Relaxed structures from a DFT study of the MnP-type NiSi(010) / 28.1 O atoms per nm² / MnP-type NiSi(010) junction

They can include metastable forms and reference structures, such as a clean host or a free molecule. Learned potentials proposed many of the starting structures, and made any amorphous part.

The stack (Ni65O16Si65), relaxed in r2SCAN under constraints:
146
Lattice="7.5598 0 0 0.6486 7.5319 0 0 0 44" pbc="T T F"
Si 1.579 0.156 6.5
Si 6.043 0.783 6.5
Ni 2.607 2.285 6.5
Ni 0.377 3.708 6.5
Si 5.684 3.922 6.5
Si 2.587 4.549 6.5
Ni 6.711 6.051 6.5
Ni 4.482 7.474 6.5
Ni 0 0 8.172
Si 4.124 1.502 8.172
Si 1.027 2.13 8.172
Ni 6.333 2.343 8.172
Ni 4.104 3.766 8.172
Si 0.668 5.268 8.172
Si 5.132 5.896 8.172
Ni 2.878 6.109 8.172
Si 1.579 0.156 9.844
Si 6.043 0.783 9.844
Ni 2.607 2.285 9.844
Ni 0.377 3.708 9.844
Si 5.684 3.922 9.844
Si 2.587 4.549 9.844
Ni 6.711 6.051 9.844
Ni 4.482 7.474 9.844
Ni 0.003 0.007 11.501
Si 4.141 1.503 11.504
Si 1.036 2.13 11.514
Ni 6.338 2.349 11.506
Ni 4.095 3.774 11.518
Si 0.675 5.278 11.512
Si 5.116 5.884 11.499
Ni 2.867 6.116 11.519
Ni 2.64 2.297 13.139
Si 1.624 0.17 13.18
Si 6.058 0.773 13.178
Ni 0.375 3.736 13.166
Si 5.675 3.9 13.188
Si 2.571 4.587 13.247
Ni 6.676 6.049 13.175
Ni 4.507 7.46 13.161
Ni 0.073 0.107 14.805
Si 1.085 2.253 14.791
Ni 6.331 2.341 14.767
Ni 4.075 3.725 14.753
Si 0.582 5.335 14.826
Si 4.158 1.456 14.881
Si 5.108 5.789 14.885
Ni 2.808 6.136 14.906
Si 6.035 0.521 16.428
Ni 2.754 2.376 16.476
Ni 6.764 4.326 16.465
Ni 4.502 7.367 16.494
Si 1.668 0.334 16.563
Ni 7.731 2.032 16.851
Ni 4.388 4.91 16.905
Ni 0.75 6.256 16.899
Si 5.205 2.797 17.201
Si 1.297 4.023 17.262
Si 6.095 6.098 17.745
Si 2.781 5.965 18.009
Ni 3.036 3.684 18.549
O 5.012 2.456 18.859
O 6.208 6.421 19.359
O 2.647 6.444 19.596
Si 5.52 2.637 20.384
O 5.906 4.174 20.629
O 2.589 4.058 20.682
Si 6.491 5.668 20.756
O 6.796 1.791 20.886
Si 2.125 5.644 20.891
O 0.523 5.691 21.089
O 4.262 2.149 21.27
O 1.671 1.789 21.677
Si 2.896 2.824 21.762
O 5.632 6.356 21.933
Si 7.711 1.904 22.219
O 2.917 6.227 22.167
Si 4.346 6.4 22.9
O 7.519 3.255 23.127
O 7.355 0.634 23.167
O 3.045 3.364 23.245
O 3.762 0.291 23.654
O 4.432 5.233 24.043
Si 3.609 3.88 24.711
Si 7.398 0.626 24.793
Si 7.446 3.578 24.793
Si 4.174 0.761 25.162
Ni 5.774 5.057 25.491
Si 7.807 5.819 25.687
Ni 5.45 2.573 25.759
Ni 1.85 4.404 26.019
Ni 2.91 2.198 26.168
Ni 1.942 7.183 26.203
Ni 5.937 0.099 26.332
Ni 0.435 2.011 26.311
Ni 4.182 7.265 27.088
Ni 4.136 4.246 27.24
Ni 7.091 3.944 27.435
Si 5.805 5.672 27.687
Si 6.271 1.899 27.924
Si 2.656 5.737 27.903
Si 1.837 1.144 27.952
Ni 1.836 3.451 28.227
Ni 8.061 6.137 28.154
Ni 4.015 2.08 28.325
Ni 5.301 0.038 28.684
Ni 5.696 3.533 29.629
Ni 4.373 5.849 29.649
Ni 0.358 2.119 29.711
Si 3.444 3.774 29.725
Si 7.848 4.424 29.665
Ni 2.211 7.242 29.776
Si 6.994 0.055 29.949
Si 3.604 0.591 29.922
Si 5.922 5.085 31.325
Si 1.794 1.354 31.429
Si 6.312 2.052 31.38
Ni 1.826 3.618 31.37
Si 2.883 5.703 31.402
Ni 0.611 5.909 31.442
Ni 5.931 7.372 31.41
Ni 4.042 2.206 31.452
Si 3.765 0.616 33.08
Ni 0.328 2.119 33.08
Ni 5.659 3.542 33.08
Si 3.405 3.755 33.08
Si 7.869 4.382 33.08
Ni 4.433 5.885 33.08
Ni 2.203 7.307 33.08
Si 7.51 7.521 33.08
Si 1.845 1.336 34.752
Si 6.309 1.963 34.752
Ni 4.055 2.176 34.752
Ni 1.826 3.599 34.752
Si 5.949 5.102 34.752
Si 2.853 5.729 34.752
Ni 0.6 5.942 34.752
Ni 5.93 7.365 34.752
Si 3.765 0.616 36.424
Ni 0.328 2.119 36.424
Ni 5.659 3.542 36.424
Si 3.405 3.755 36.424
Si 7.869 4.382 36.424
Ni 4.433 5.885 36.424
Ni 2.203 7.307 36.424
Si 7.51 7.521 36.424

The stack (Ni61O16Si61), relaxed in r2SCAN under constraints:
138
Lattice="7.5598 0 0 0.6486 7.5319 0 0 0 44" pbc="T T F"
Si 1.579 0.156 6.5
Si 6.043 0.783 6.5
Ni 2.607 2.285 6.5
Ni 0.377 3.708 6.5
Si 5.684 3.922 6.5
Si 2.587 4.549 6.5
Ni 6.711 6.051 6.5
Ni 4.482 7.474 6.5
Ni 0 0 8.172
Si 4.124 1.502 8.172
Si 1.027 2.13 8.172
Ni 6.333 2.343 8.172
Ni 4.104 3.766 8.172
Si 0.668 5.268 8.172
Si 5.132 5.896 8.172
Ni 2.878 6.109 8.172
Si 1.579 0.156 9.844
Si 6.043 0.783 9.844
Ni 2.607 2.285 9.844
Ni 0.377 3.708 9.844
Si 5.684 3.922 9.844
Si 2.587 4.549 9.844
Ni 6.711 6.051 9.844
Ni 4.482 7.474 9.844
Ni 7.555 0.009 11.533
Si 4.144 1.516 11.504
Si 1.058 2.086 11.509
Ni 6.345 2.342 11.48
Ni 4.112 3.771 11.502
Si 0.633 5.292 11.519
Si 5.138 5.919 11.543
Ni 2.868 6.12 11.51
Ni 0.364 3.629 13.069
Si 2.593 4.499 13.128
Si 1.592 0.149 13.213
Si 6.134 0.857 13.243
Ni 2.624 2.27 13.198
Si 5.708 3.928 13.156
Ni 4.533 7.512 13.157
Ni 6.646 6.087 13.282
Si 0.721 5.249 14.571
Si 4.279 1.668 14.753
Ni 4.195 3.889 14.77
Ni 2.801 5.963 14.79
Ni 0.073 0.123 14.934
Ni 6.367 2.462 15.021
Si 1.083 2.313 15.054
Si 4.974 6.184 15.122
Ni 2.479 0.652 15.319
Ni 6.919 6.088 16.162
Si 5.741 0.657 16.358
Ni 0.563 4.035 16.364
Si 5.812 4.182 16.516
Si 1.587 6.308 16.691
O 5.399 0.925 17.926
O 5.101 3.995 17.988
O 2.18 6.769 18.153
Si 5.608 0.163 19.342
O 5.623 6.198 19.338
Si 5.255 4.618 19.48
O 7.179 0.227 19.687
Si 1.777 7.213 19.666
O 2.191 0.764 20.224
O 6.466 3.878 20.246
O 3.862 4.326 20.268
O 4.808 1.036 20.427
O 1.836 5.955 20.648
O 1.376 3.518 21.109
Si 3.455 0.749 21.242
Si 2.554 4.616 21.168
Si 7.383 3.71 21.563
O 4.24 6.813 21.942
O 3.332 1.878 22.386
O 6.944 2.385 22.372
O 7.226 5.077 22.461
O 2.95 4.812 22.766
Si 3.853 6.087 23.365
Si 7.053 5.826 23.925
Si 3.527 1.803 24.028
Si 6.967 1.891 23.954
Ni 5.377 0.321 24.567
Ni 2.995 3.934 24.747
Ni 0.927 7.344 24.747
Ni 1.377 1.925 25.014
Ni 5.269 2.834 25.112
Ni 5.13 5.474 25.064
Ni 3.541 7.402 25.058
Ni 7.536 3.93 25.177
Ni 3.234 1.964 26.428
Ni 7.077 6.101 26.405
Si 1.66 3.572 26.638
Ni 1.866 5.8 26.645
Si 4.776 0.044 26.709
Si 1.724 0.408 26.88
Si 6.104 4.132 26.876
Ni 7.164 0.865 27.009
Ni 3.886 4.386 27.024
Ni 5.217 2.188 27.459
Ni 1.475 2.08 28.521
Ni 7.857 4.474 28.464
Ni 5.514 5.875 28.457
Si 3.214 6.039 28.472
Si 7.796 6.727 28.51
Ni 3.584 0.616 28.614
Si 6.891 2.402 28.731
Si 3.559 2.928 28.7
Ni 5.184 2.172 30.236
Si 1.695 3.673 30.22
Si 6.217 4.373 30.188
Ni 3.936 4.532 30.25
Ni 1.695 5.93 30.23
Si 5.813 7.4 30.168
Si 2.069 0.493 30.254
Ni 7.392 0.714 30.257
Ni 3.669 0.677 31.901
Ni 1.44 2.1 31.901
Si 6.746 2.314 31.901
Si 3.65 2.941 31.901
Ni 7.774 4.443 31.901
Ni 5.544 5.866 31.901
Si 3.291 6.08 31.901
Si 7.754 6.707 31.901
Si 2.09 0.522 33.573
Ni 7.396 0.735 33.573
Ni 5.167 2.158 33.573
Si 1.731 3.661 33.573
Si 6.194 4.288 33.573
Ni 3.941 4.501 33.573
Ni 1.711 5.924 33.573
Si 5.835 7.426 33.573
Ni 3.669 0.677 35.245
Ni 1.44 2.1 35.245
Si 6.746 2.314 35.245
Si 3.65 2.941 35.245
Ni 7.774 4.443 35.245
Ni 5.544 5.866 35.245
Si 3.291 6.08 35.245
Si 7.754 6.707 35.245

The stack (Ni64O16Si64), relaxed in r2SCAN under constraints:
144
Lattice="7.5598 0 0 0.6486 7.5319 0 0 0 44" pbc="T T F"
Si 1.579 0.156 6.5
Si 6.043 0.783 6.5
Ni 2.607 2.285 6.5
Ni 0.377 3.708 6.5
Si 5.684 3.922 6.5
Si 2.587 4.549 6.5
Ni 6.711 6.051 6.5
Ni 4.482 7.474 6.5
Ni 0 0 8.172
Si 4.124 1.502 8.172
Si 1.027 2.13 8.172
Ni 6.333 2.343 8.172
Ni 4.104 3.766 8.172
Si 0.668 5.268 8.172
Si 5.132 5.896 8.172
Ni 2.878 6.109 8.172
Si 1.579 0.156 9.844
Si 6.043 0.783 9.844
Ni 2.607 2.285 9.844
Ni 0.377 3.708 9.844
Si 5.684 3.922 9.844
Si 2.587 4.549 9.844
Ni 6.711 6.051 9.844
Ni 4.482 7.474 9.844
Ni 7.546 0.009 11.501
Si 4.155 1.51 11.506
Si 1.009 2.131 11.492
Ni 6.329 2.348 11.516
Ni 4.107 3.768 11.494
Si 0.659 5.247 11.529
Si 5.116 5.883 11.502
Ni 2.86 6.106 11.543
Ni 2.593 2.3 13.111
Ni 6.733 6.064 13.116
Ni 4.458 7.522 13.134
Si 1.529 0.235 13.18
Ni 0.382 3.66 13.214
Si 2.587 4.5 13.182
Si 6.121 0.837 13.265
Si 5.692 3.761 13.25
Si 4.989 5.737 14.482
Ni 2.799 6.127 14.658
Si 0.608 5.291 14.788
Ni 0.098 0.011 14.917
Si 3.627 1.562 14.931
Ni 4.167 3.739 14.944
Ni 6.447 2.34 15.055
Si 1.213 2.023 15.213
Ni 5.193 0.053 15.259
Ni 0.468 3.796 16.401
Ni 2.542 0.28 16.522
Ni 4.41 5.702 16.603
Ni 4.61 1.969 16.848
Si 2.029 5.515 16.774
Ni 7.068 6.063 16.821
Si 6.644 0.94 16.869
Si 5.812 4.004 16.911
Si 5.18 7.443 17.754
Si 0.829 0 17.962
O 5.157 3.285 18.366
O 4.686 0.034 19.39
O 1.616 7.463 19.585
Si 4.941 3.543 19.962
O 5.182 5.106 20.209
O 3.455 3.113 20.451
O 1.699 5.044 20.63
Si 5.636 6.583 20.635
O 6.051 2.74 20.811
Si 1.217 6.566 20.867
O 7.183 6.635 21.084
Si 2.259 3.713 21.372
O 1.019 2.676 21.48
O 4.705 7.027 21.857
Si 7.071 2.817 22.053
O 2.02 7.142 22.148
Si 3.468 7.226 22.842
O 2.799 4.051 22.852
O 6.71 1.546 23.008
O 6.918 4.167 22.964
O 3.033 1.136 23.528
O 3.551 6.11 24.037
Si 2.953 4.561 24.417
Si 6.705 1.513 24.628
Si 6.767 4.461 24.615
Si 3.496 1.608 25.016
Ni 5.071 5.918 25.318
Ni 4.802 3.425 25.575
Si 7.124 6.661 25.553
Ni 1.167 5.198 25.775
Ni 2.265 3.077 26.005
Ni 0.586 0.528 26.056
Ni 7.325 2.891 26.147
Ni 5.261 0.949 26.17
Ni 2.836 0.614 26.952
Ni 3.495 5.076 27.171
Ni 6.386 4.796 27.285
Si 5.127 6.549 27.505
Si 1.966 6.567 27.677
Si 1.146 2.02 27.788
Si 5.579 2.753 27.751
Ni 1.143 4.32 28.047
Ni 7.377 6.973 28.01
Ni 3.323 2.912 28.178
Ni 4.627 0.893 28.531
Ni 7.233 2.956 29.54
Ni 5.005 4.355 29.481
Si 7.155 5.256 29.509
Ni 3.692 6.683 29.473
Ni 0.88 0.545 29.591
Si 2.748 4.616 29.563
Si 6.317 0.89 29.797
Si 2.916 1.416 29.765
Ni 4.595 0.671 31.248
Si 5.624 2.883 31.217
Ni 1.138 4.451 31.211
Si 5.23 5.918 31.163
Si 2.198 6.541 31.23
Si 1.102 2.183 31.261
Ni 3.35 3.037 31.286
Ni 7.486 6.739 31.279
Ni 0.864 0.605 32.917
Si 6.17 0.818 32.917
Si 3.074 1.446 32.917
Ni 7.198 2.948 32.917
Ni 4.968 4.371 32.917
Si 2.715 4.584 32.917
Si 7.178 5.212 32.917
Ni 3.742 6.714 32.917
Ni 4.591 0.663 34.589
Si 1.155 2.165 34.589
Si 5.618 2.792 34.589
Ni 3.365 3.006 34.589
Ni 1.135 4.429 34.589
Si 5.259 5.931 34.589
Si 2.163 6.558 34.589
Ni 7.469 6.772 34.589
Ni 0.864 0.605 36.261
Si 6.17 0.818 36.261
Si 3.074 1.446 36.261
Ni 7.198 2.948 36.261
Ni 4.968 4.371 36.261
Si 2.715 4.584 36.261
Si 7.178 5.212 36.261
Ni 3.742 6.714 36.261

The stack (Ni62O16Si62), relaxed in r2SCAN under constraints:
140
Lattice="7.5598 0 0 0.6486 7.5319 0 0 0 44" pbc="T T F"
Si 1.579 0.156 6.5
Si 6.043 0.783 6.5
Ni 2.607 2.285 6.5
Ni 0.377 3.708 6.5
Si 5.684 3.922 6.5
Si 2.587 4.549 6.5
Ni 6.711 6.051 6.5
Ni 4.482 7.474 6.5
Ni 0 0 8.172
Si 4.124 1.502 8.172
Si 1.027 2.13 8.172
Ni 6.333 2.343 8.172
Ni 4.104 3.766 8.172
Si 0.668 5.268 8.172
Si 5.132 5.896 8.172
Ni 2.878 6.109 8.172
Si 1.579 0.156 9.844
Si 6.043 0.783 9.844
Ni 2.607 2.285 9.844
Ni 0.377 3.708 9.844
Si 5.684 3.922 9.844
Si 2.587 4.549 9.844
Ni 6.711 6.051 9.844
Ni 4.482 7.474 9.844
Ni 0.001 0.005 11.514
Si 4.132 1.507 11.507
Si 1.024 2.122 11.504
Ni 6.328 2.349 11.504
Ni 4.102 3.773 11.502
Si 0.681 5.274 11.505
Si 5.129 5.893 11.51
Ni 2.878 6.116 11.5
Ni 2.613 2.297 13.144
Ni 0.376 3.705 13.138
Si 1.591 0.14 13.196
Si 6.05 0.792 13.188
Si 5.671 3.911 13.198
Si 2.612 4.568 13.204
Ni 6.715 6.052 13.154
Ni 4.483 7.478 13.164
Si 4.174 1.578 14.782
Si 0.997 2.104 14.784
Si 0.753 5.303 14.767
Si 5.062 5.843 14.762
Ni 0.019 0.042 14.852
Ni 6.321 2.35 14.885
Ni 4.113 3.816 14.918
Ni 2.826 6.091 14.96
Ni 6.741 6.02 16.1
Ni 4.476 7.457 16.136
Ni 2.641 2.301 16.203
Ni 0.483 3.712 16.207
Si 5.924 0.692 16.427
Si 5.834 3.998 16.442
Si 1.647 0.299 16.464
Si 2.526 4.501 16.716
O 1.083 0.387 17.988
O 5.953 0.925 18.043
O 5.756 3.8 18.058
Si 2.544 4.67 19.181
O 5.811 6.179 19.255
Si 5.502 4.586 19.45
Si 5.765 0.15 19.452
Si 1.163 0.102 19.572
O 2.425 6.174 19.736
O 3.973 4.22 19.793
O 1.352 3.83 19.91
O 7.22 0.13 20.157
O 4.785 1.049 20.336
O 2.151 1.117 20.326
O 6.406 3.989 20.624
Si 0.351 3.872 21.197
Si 3.471 1.112 21.255
O 0.417 2.499 22.059
O 3.527 2.5 22.083
O 0.645 5.194 22.107
O 4.13 7.28 22.147
O 4.126 4.856 23.147
Si 3.934 3.157 23.531
Si 0.172 1.937 23.598
Si 3.871 6.53 23.572
Si 0.55 5.758 23.667
Ni 6.433 0.201 24.317
Ni 5.791 5.252 24.411
Ni 1.988 7.415 24.533
Ni 5.814 2.646 24.647
Ni 2.474 4.87 24.696
Ni 4.042 1.069 24.805
Ni 2.088 2.382 24.791
Ni 7.826 3.856 24.888
Ni 4.158 6.572 25.871
Ni 7.381 5.992 26.043
Si 5.381 0.138 26.392
Si 6.183 4.16 26.438
Si 2.274 0.818 26.456
Ni 7.56 0.908 26.638
Si 1.854 3.75 26.584
Ni 4.003 4.453 26.812
Ni 1.982 6.037 26.837
Ni 5.198 2.23 26.953
Ni 5.761 5.916 28.134
Ni 7.901 4.48 28.19
Si 7.911 6.809 28.222
Ni 3.793 0.668 28.257
Ni 1.57 2.122 28.286
Si 6.915 2.378 28.304
Si 3.541 6.113 28.339
Si 3.679 2.949 28.396
Si 2.24 0.55 29.927
Ni 5.317 2.185 29.932
Si 1.817 3.719 29.927
Si 6.341 4.372 29.89
Ni 1.845 5.979 29.907
Si 5.982 7.43 29.88
Ni 7.537 0.774 29.954
Ni 4.084 4.542 29.978
Ni 3.809 0.713 31.597
Ni 1.58 2.136 31.597
Si 6.886 2.349 31.597
Si 3.79 2.977 31.597
Ni 7.914 4.479 31.597
Ni 5.684 5.902 31.597
Si 3.431 6.115 31.597
Si 7.894 6.743 31.597
Si 2.23 0.557 33.269
Ni 7.536 0.771 33.269
Ni 5.307 2.194 33.269
Si 1.871 3.696 33.269
Si 6.334 4.323 33.269
Ni 4.081 4.537 33.269
Ni 1.851 5.96 33.269
Si 5.975 7.462 33.269
Ni 3.809 0.713 34.941
Ni 1.58 2.136 34.941
Si 6.886 2.349 34.941
Si 3.79 2.977 34.941
Ni 7.914 4.479 34.941
Ni 5.684 5.902 34.941
Si 3.431 6.115 34.941
Si 7.894 6.743 34.941

The stack (Ni63O16Si63), relaxed in r2SCAN under constraints:
142
Lattice="7.5598 0 0 0.6486 7.5319 0 0 0 44" pbc="T T F"
Si 1.579 0.156 6.5
Si 6.043 0.783 6.5
Ni 2.607 2.285 6.5
Ni 0.377 3.708 6.5
Si 5.684 3.922 6.5
Si 2.587 4.549 6.5
Ni 6.711 6.051 6.5
Ni 4.482 7.474 6.5
Ni 0 0 8.172
Si 4.124 1.502 8.172
Si 1.027 2.13 8.172
Ni 6.333 2.343 8.172
Ni 4.104 3.766 8.172
Si 0.668 5.268 8.172
Si 5.132 5.896 8.172
Ni 2.878 6.109 8.172
Si 1.579 0.156 9.844
Si 6.043 0.783 9.844
Ni 2.607 2.285 9.844
Ni 0.377 3.708 9.844
Si 5.684 3.922 9.844
Si 2.587 4.549 9.844
Ni 6.711 6.051 9.844
Ni 4.482 7.474 9.844
Ni 7.554 0.008 11.521
Si 4.127 1.519 11.496
Si 1.034 2.135 11.516
Ni 6.329 2.354 11.488
Ni 4.103 3.775 11.517
Si 0.661 5.277 11.522
Si 5.141 5.89 11.518
Ni 2.875 6.105 11.502
Ni 4.478 7.478 13.129
Si 1.601 0.157 13.152
Si 6.019 0.804 13.183
Ni 2.619 2.283 13.192
Ni 0.382 3.71 13.163
Si 5.695 3.914 13.192
Si 2.578 4.551 13.195
Ni 6.69 6.049 13.2
Ni 0.004 0.001 14.696
Si 4.204 1.483 14.846
Si 0.951 2.085 14.806
Ni 6.319 2.358 14.85
Ni 4.104 3.791 14.837
Si 5.017 5.951 14.811
Si 0.693 5.245 14.892
Ni 2.82 6.104 14.878
Ni 2.603 2.214 16.247
Ni 6.673 6.248 16.168
Si 5.899 4.125 16.29
Si 1.486 0.208 16.442
Ni 0.499 3.601 16.424
Ni 4.432 7.504 16.405
Si 2.642 4.489 16.522
Ni 4.935 2.246 16.948
Ni 7.081 1.038 17.109
O 3.366 5.007 17.943
Si 6.217 7.291 18.111
O 3.878 2.605 18.758
O 4.093 0.022 18.898
O 6.988 6.143 19.015
O 7.596 3.438 19.09
Si 7.692 1.761 19.183
Si 3.817 4.187 19.268
O 1.715 1.336 19.634
Si 3.337 1.288 19.624
Si 6.875 4.731 19.8
O 5.263 4.489 19.92
O 2.65 4.384 20.329
O 6.7 1.384 20.47
O 4.053 1.413 21.066
O 7.706 4.929 21.177
Si 1.685 4.621 21.599
Si 5.585 1.369 21.667
O 1.713 3.254 22.422
O 2.304 5.87 22.391
O 6.347 7.522 22.53
O 5.735 2.721 22.562
O 1.606 0.8 22.923
Si 2.488 6.877 23.644
Si 1.787 2.249 23.69
Si 5.695 3.263 24.136
Si 6.116 6.96 24.089
Ni 4.745 5.237 24.886
Ni 7.188 5 25.017
Ni 3.491 0.103 25.085
Ni 7.578 2.431 25.138
Ni 3.491 2.812 25.128
Ni 8.073 7.383 25.265
Ni 5.523 1.301 25.388
Si 1.585 3.87 25.647
Ni 2.382 5.927 25.605
Ni 5.284 3.431 26.651
Si 4.023 1.605 27.034
Si 3.795 4.992 27.031
Si 0.665 5.854 27.032
Si 7.216 1.251 27.071
Ni 1.84 2.063 27.153
Ni 5.982 5.861 27.238
Ni 7.475 3.632 27.313
Ni 3.677 7.198 27.407
Ni 3.592 3.388 28.747
Si 1.542 0.534 28.834
Ni 5.747 1.96 28.76
Si 5.779 4.259 28.813
Ni 2.27 5.746 28.818
Ni 7.611 7.2 28.827
Si 5.37 7.39 28.833
Si 1.385 3.625 28.893
Si 3.811 4.955 30.443
Si 7.244 1.224 30.481
Si 4.186 1.844 30.462
Ni 1.93 2.05 30.523
Ni 7.257 3.482 30.483
Si 0.725 5.614 30.477
Ni 6.02 5.816 30.499
Ni 3.789 7.239 30.483
Si 1.63 0.487 32.153
Ni 5.754 1.989 32.153
Ni 3.525 3.412 32.153
Si 1.271 3.626 32.153
Si 5.735 4.253 32.153
Ni 2.298 5.755 32.153
Ni 7.629 7.178 32.153
Si 5.375 7.392 32.153
Si 7.271 1.206 33.825
Si 4.175 1.834 33.825
Ni 1.921 2.047 33.825
Ni 7.252 3.47 33.825
Si 3.815 4.972 33.825
Si 0.719 5.6 33.825
Ni 6.025 5.813 33.825
Ni 3.796 7.236 33.825
Si 1.63 0.487 35.497
Ni 5.754 1.989 35.497
Ni 3.525 3.412 35.497
Si 1.271 3.626 35.497
Si 5.735 4.253 35.497
Ni 2.298 5.755 35.497
Ni 7.629 7.178 35.497
Si 5.375 7.392 35.497

The stack (Ni64O16Si64), relaxed in r2SCAN under constraints:
144
Lattice="7.5598 0 0 0.6486 7.5319 0 0 0 44" pbc="T T F"
Si 1.579 0.156 6.5
Si 6.043 0.783 6.5
Ni 2.607 2.285 6.5
Ni 0.377 3.708 6.5
Si 5.684 3.922 6.5
Si 2.587 4.549 6.5
Ni 6.711 6.051 6.5
Ni 4.482 7.474 6.5
Ni 0 0 8.172
Si 4.124 1.502 8.172
Si 1.027 2.13 8.172
Ni 6.333 2.343 8.172
Ni 4.104 3.766 8.172
Si 0.668 5.268 8.172
Si 5.132 5.896 8.172
Ni 2.878 6.109 8.172
Si 1.579 0.156 9.844
Si 6.043 0.783 9.844
Ni 2.607 2.285 9.844
Ni 0.377 3.708 9.844
Si 5.684 3.922 9.844
Si 2.587 4.549 9.844
Ni 6.711 6.051 9.844
Ni 4.482 7.474 9.844
Si 4.131 1.543 11.476
Si 1.024 2.131 11.51
Ni 4.096 3.784 11.508
Si 0.667 5.25 11.518
Si 5.143 5.873 11.523
Ni 2.867 6.099 11.507
Ni 8.205 7.511 11.476
Ni 6.323 2.356 11.566
Si 6.038 0.692 13.123
Ni 4.446 7.51 13.054
Si 1.561 0.172 13.152
Ni 2.61 2.271 13.177
Ni 0.389 3.693 13.175
Si 5.614 3.97 13.246
Si 2.593 4.5 13.18
Ni 6.725 6.008 13.214
Ni 6.343 2.296 14.596
Ni 2.906 6.097 14.684
Ni 0.062 0.041 14.816
Si 1.032 2.119 14.878
Si 0.723 5.299 14.882
Si 5.172 6.517 14.907
Si 4.08 1.465 14.97
Ni 4.055 3.69 14.965
Ni 6.206 4.67 15.463
Ni 5.617 0.455 16.341
Si 1.759 0.02 16.522
Ni 2.54 2.224 16.477
Ni 0.53 3.68 16.546
Si 2.53 4.616 16.482
Si 5.903 2.771 16.73
Ni 4.123 6.114 16.81
Ni 8.094 6.275 16.95
Ni 0.167 1.42 17.264
Si 6.08 7.097 18.339
O 5.004 5.763 18.491
O 7.434 6.374 19.04
O 4.397 3.279 19.173
O 4.661 0.601 19.322
Si 0.809 2.227 19.347
O 0.792 3.891 19.426
Si 4.723 4.758 19.751
O 2.343 1.811 19.886
Si 3.958 1.897 19.969
Si 7.617 5.141 20.121
O 7.269 1.816 20.524
O 6.103 4.786 20.595
O 3.487 5.324 20.588
O 4.706 2.006 21.413
O 0.972 5.628 21.354
Si 6.296 1.852 21.828
Si 2.484 5.327 21.848
O 2.577 3.875 22.543
O 6.46 0.447 22.641
O 1.753 1.446 22.737
O 6.625 3.135 22.781
O 2.949 6.491 22.845
Si 2.132 2.776 23.645
Si 1.882 0.186 23.82
Si 7.2 7.379 24.184
Si 6.589 3.758 24.323
Ni 5.734 5.798 25.076
Ni 0.572 5.496 25.188
Si 4.587 0.552 25.272
Ni 0.878 3.117 25.395
Ni 4.49 3.308 25.38
Ni 2.719 1.557 25.45
Ni 0.643 0.269 25.636
Ni 6.418 1.788 25.669
Ni 3.446 6.594 25.828
Si 2.621 4.473 25.857
Ni 6.377 4.13 26.763
Si 0.828 1.864 27.3
Si 4.928 5.743 27.295
Si 5.131 2.445 27.442
Si 1.81 6.381 27.375
Ni 7.117 6.653 27.388
Ni 4.174 0.446 27.548
Ni 2.968 2.819 27.547
Ni 0.985 4.251 27.585
Ni 6.885 2.715 29.014
Ni 4.719 4.175 29.034
Si 6.913 5.034 29.007
Ni 0.531 0.382 29.085
Si 5.847 0.578 29.065
Si 2.682 1.228 29.111
Ni 3.442 6.492 29.089
Si 2.489 4.41 29.154
Si 0.814 1.965 30.729
Si 5.329 2.584 30.711
Ni 0.827 4.228 30.733
Si 4.975 5.709 30.721
Si 1.861 6.353 30.741
Ni 7.16 6.559 30.743
Ni 4.285 0.452 30.751
Ni 3.064 2.79 30.761
Ni 0.562 0.388 32.405
Si 5.868 0.602 32.405
Si 2.772 1.229 32.405
Ni 6.895 2.731 32.405
Ni 4.666 4.154 32.405
Si 2.413 4.368 32.405
Si 6.876 4.995 32.405
Ni 3.44 6.497 32.405
Ni 4.289 0.446 34.077
Si 0.853 1.948 34.077
Si 5.316 2.576 34.077
Ni 3.063 2.789 34.077
Ni 0.833 4.212 34.077
Si 4.957 5.714 34.077
Si 1.861 6.342 34.077
Ni 7.167 6.555 34.077
Ni 0.562 0.388 35.748
Si 5.868 0.602 35.748
Si 2.772 1.229 35.748
Ni 6.895 2.731 35.748
Ni 4.666 4.154 35.748
Si 2.413 4.368 35.748
Si 6.876 4.995 35.748
Ni 3.44 6.497 35.748
